Relaxed structures from a DFT study of gaseous BMe2(OEt); name: ethoxydimethylborane

They can include metastable forms and fragments. An ion may have rearranged or come apart. Learned potentials proposed many of the starting structures.

The neutral form of BMe2(OEt) (1 B, 4 C, 11 H and 1 O atoms, singlet), relaxed in ωB97X-D3(BJ):
17
pbc="F F F"
B -0.358 -0.673 0.677
C 0.808 -1.718 0.431
H 1.796 -1.269 0.632
H 0.832 -2.043 -0.624
H 0.713 -2.617 1.057
C -1.52 -0.936 1.71
H -1.103 -1.097 2.719
H -2.254 -0.118 1.759
H -2.051 -1.871 1.457
C 0.249 2.231 -1.541
C 0.59 0.87 -0.965
O -0.4 0.509 -0.005
H 0.221 2.991 -0.746
H -0.737 2.209 -2.029
H 1.002 2.533 -2.287
H 0.628 0.109 -1.764
H 1.584 0.89 -0.484

The cation of BMe2(OEt) (1 B, 4 C, 11 H and 1 O atoms, charge +1, doublet), relaxed in ωB97X-D3(BJ):
17
pbc="F F F"
B -0.527 -0.472 0.653
C -0.246 -1.832 -0.402
H 0.742 -2.15 -0.033
H -0.236 -1.328 -1.38
H -1.026 -2.591 -0.296
C -1.809 -0.796 1.535
H -1.672 -1.727 2.102
H -1.9 0.071 2.213
H -2.696 -0.886 0.892
C 0.987 1.967 -1.231
C 1.428 1 -0.159
O 0.271 0.524 0.598
H 0.472 2.834 -0.792
H 0.324 1.487 -1.966
H 1.879 2.331 -1.763
H 1.925 0.103 -0.562
H 2.084 1.464 0.589
